Relaxed structures: CaO2

In CaO2, every Ca atom was replaced by Mg, Sr or Ba. Each began in the structure of CaO2, and the atoms and the lattice relaxed within its symmetry.

MgO2 (Cmcm), unstable to distortion according to a learned potential, relaxed in PBEsol (VASP):
{"group": "Cmcm", "cell": {"a": 4.02, "b": 7.35, "c": 4.131}, "sites": [["Mg", "4c", 0, 0.1447, 0.75], ["O", "8g", 0.189, 0.1265, 0.25]]}

SrO2 (Cmcm), relaxed in PBEsol (VASP):
{"group": "Cmcm", "cell": {"a": 5.143, "b": 8.203, "c": 4.873}, "sites": [["O", "8g", 0.1453, 0.1332, 0.25], ["Sr", "4c", 0, 0.1611, 0.75]]}

BaO2 (Cmcm), relaxed in PBEsol (VASP):
{"group": "Cmcm", "cell": {"a": 6.05, "b": 7.594, "c": 5.16}, "sites": [["Ba", "4c", 0, 0.1928, 0.75], ["O", "8g", 0.1226, 0.1429, 0.25]]}

SrO2 (Cmcm), held on the lattice of CaO2, relaxed in PBEsol (VASP):
{"group": "Cmcm", "cell": {"a": 4.498, "b": 8.154, "c": 4.547}, "sites": [["O", "8g", 0.1649, 0.1224, 0.25], ["Sr", "4c", 0, 0.1572, 0.75]]}
